Relaxed surfaces of CaTiSe2 (R-3m)

Miller indices refer to the conventional cell with roughly a = 3.9 Å, c = 19.9 Å. A slab's termination, or an adsorbate's site, needn't be the most stable one. Unless it was free, the lattice is the bulk crystal's, which may come from another functional.

A (10-14) slab (4 Ca, 8 Se and 4 Ti atoms), relaxed in r2SCAN with the first 8 atoms held:
16
Lattice="3.9825 0 0 0 7.9639 0 0 0 23.6687" pbc="T T F"
Se 0 4.139 10.341
Ca 1.991 2.024 10.419
Ti 1.991 6.006 10.419
Se 0 7.873 10.497
Ti 0 0.066 13.25
Ca 0 4.048 13.25
Se 1.991 6.163 13.172
Se 1.991 1.933 13.328
Se 1.991 2.169 7.452
Ca 0 0.028 7.627
Se 1.991 5.876 7.567
Ti 0 4.045 7.765
Ti 1.991 2.027 15.903
Ca 1.991 6.045 16.041
Se 0 0.196 16.102
Se 0 3.903 16.217

A (10-14) slab (4 Ca, 8 Se and 4 Ti atoms), relaxed in r2SCAN with the first 8 atoms held:
16
Lattice="3.9825 0 0 0 7.9639 0 0 0 23.6687" pbc="T T F"
Se 1.991 2.169 6.202
Se 1.991 5.876 6.317
Ca 0 0.028 6.377
Ti 0 4.045 6.515
Se 0 4.139 9.091
Ca 1.991 2.024 9.169
Ti 1.991 6.006 9.169
Se 0 7.873 9.247
Se 1.991 6.212 11.932
Se 1.991 1.964 12.012
Ca 0 4.089 12.017
Ti 0 0.117 12.087
Ti 1.991 2.1 14.608
Ca 1.991 6.121 14.786
Se 0 0.255 14.865
Se 0 3.948 14.968

A (10-14) slab with H added as an adsorbate (8 Ca, 1 H, 16 Se and 8 Ti atoms, net moment 1 μB), relaxed in r2SCAN with the first 16 atoms held:
33
Lattice="-7.965 0 0 -3.9825 -7.9639 0 0 0 23.6687" pbc="T T F"
Se -9.956 -5.795 6.202
Se -5.974 -5.795 6.202
Se -5.974 -2.088 6.317
Se -1.991 -2.088 6.317
Ca -7.965 -7.936 6.377
Ca -3.982 -7.936 6.377
Ti -7.965 -3.918 6.515
Ti -3.982 -3.918 6.515
Se -7.965 -3.825 9.091
Se -3.982 -3.825 9.091
Ca -9.956 -5.94 9.169
Ca -5.974 -5.94 9.169
Ti -5.974 -1.958 9.169
Ti -1.991 -1.958 9.169
Se -7.965 -0.091 9.247
Se -3.982 -0.091 9.247
Se -5.974 -1.78 11.932
Se -1.987 -1.795 11.927
Se -5.972 -6.039 11.998
Ca -7.955 -3.909 12.021
Ca -3.99 -3.903 12.023
Ti -7.948 -7.89 12.056
Ti -3.995 -7.889 12.062
Se -9.957 -6.023 12.053
Ti -5.939 -5.9 14.609
Se -7.941 -7.756 14.799
Se -3.987 -7.758 14.831
Ti -9.955 -5.967 14.779
Ca -5.963 -1.879 14.811
Ca -1.979 -1.936 14.805
Se -7.942 -4.067 14.932
Se -3.976 -4.063 14.944
H -9.938 -6.008 16.505

A (10-14) slab with H added as an adsorbate (8 Ca, 1 H, 16 Se and 8 Ti atoms, net moment 1 μB), relaxed in r2SCAN with the first 16 atoms held:
33
Lattice="-7.965 0 0 -3.9825 -7.9639 0 0 0 23.6687" pbc="T T F"
Se -9.956 -5.795 6.202
Se -5.974 -5.795 6.202
Se -5.974 -2.088 6.317
Se -1.991 -2.088 6.317
Ca -7.965 -7.936 6.377
Ca -3.982 -7.936 6.377
Ti -7.965 -3.918 6.515
Ti -3.982 -3.918 6.515
Se -7.965 -3.825 9.091
Se -3.982 -3.825 9.091
Ca -9.956 -5.94 9.169
Ca -5.974 -5.94 9.169
Ti -5.974 -1.958 9.169
Ti -1.991 -1.958 9.169
Se -7.965 -0.091 9.247
Se -3.982 -0.091 9.247
Ti -7.95 -7.924 12.004
Se -9.981 -6.044 11.966
Se -5.948 -6.039 11.974
Ca -3.988 -3.84 11.961
Se -5.991 -1.784 12.001
Se -1.975 -1.792 12.014
Ti -3.995 -7.892 12.114
Ca -7.964 -3.889 12.099
Ti -10.132 -6.084 14.491
Ti -5.878 -6.077 14.503
Se -7.978 -7.659 14.642
Se -3.996 -4.305 14.805
Se -4.016 -7.927 14.9
Se -7.96 -4.213 14.977
Ca -5.799 -2.016 15.152
Ca -2.212 -2.017 15.172
H -4.014 -1.949 16.479

A (10-14) slab with N added as an adsorbate (8 Ca, 1 N, 16 Se and 8 Ti atoms, net moment 2.1 μB), relaxed in r2SCAN with the first 16 atoms held:
33
Lattice="-7.965 0 0 -3.9825 -7.9639 0 0 0 23.6687" pbc="T T F"
Se -9.956 -5.795 6.202
Se -5.974 -5.795 6.202
Se -5.974 -2.088 6.317
Se -1.991 -2.088 6.317
Ca -7.965 -7.936 6.377
Ca -3.982 -7.936 6.377
Ti -7.965 -3.918 6.515
Ti -3.982 -3.918 6.515
Se -7.965 -3.825 9.091
Se -3.982 -3.825 9.091
Ca -9.956 -5.94 9.169
Ca -5.974 -5.94 9.169
Ti -5.974 -1.958 9.169
Ti -1.991 -1.958 9.169
Se -7.965 -0.091 9.247
Se -3.982 -0.091 9.247
Se -5.974 -1.817 11.923
Ti -7.986 -7.893 12.024
Ti -3.963 -7.892 12.024
Se -9.957 -6.067 12.013
Se -5.974 -6.026 12.017
Ca -7.995 -3.92 12.045
Ca -3.954 -3.92 12.046
Se -1.992 -1.771 11.958
Ti -5.975 -5.925 14.577
Se -7.905 -7.763 14.732
Se -4.044 -7.764 14.734
Se -7.89 -4.056 14.942
Se -4.058 -4.056 14.944
Ca -1.992 -1.967 14.924
Ca -5.974 -1.859 14.871
Ti -9.957 -5.943 15.352
N -9.952 -6.102 16.933

A (10-14) slab (8 Ca, 16 Se and 8 Ti atoms), relaxed in r2SCAN with the first 16 atoms held:
32
Lattice="-7.965 0 0 -3.9825 -7.9639 0 0 0 23.6687" pbc="T T F"
Se -9.956 -5.795 6.202
Se -5.974 -5.795 6.202
Se -5.974 -2.088 6.317
Se -1.991 -2.088 6.317
Ca -7.965 -7.936 6.377
Ca -3.982 -7.936 6.377
Ti -7.965 -3.918 6.515
Ti -3.982 -3.918 6.515
Se -7.965 -3.825 9.091
Se -3.982 -3.825 9.091
Ca -9.956 -5.94 9.169
Ca -5.974 -5.94 9.169
Ti -5.974 -1.958 9.169
Ti -1.991 -1.958 9.169
Se -7.965 -0.091 9.247
Se -3.982 -0.091 9.247
Se -5.974 -1.743 11.932
Se -1.991 -1.743 11.932
Se -9.956 -5.993 12.012
Se -5.974 -5.993 12.012
Ca -7.965 -3.866 12.018
Ca -3.982 -3.866 12.018
Ti -7.965 -7.84 12.089
Ti -3.983 -7.84 12.089
Ti -9.956 -5.847 14.605
Ti -5.973 -5.847 14.606
Ca -5.973 -1.825 14.788
Ca -1.991 -1.826 14.789
Se -7.965 -7.693 14.867
Se -3.982 -7.693 14.867
Se -7.965 -4.005 14.969
Se -3.982 -4.005 14.969
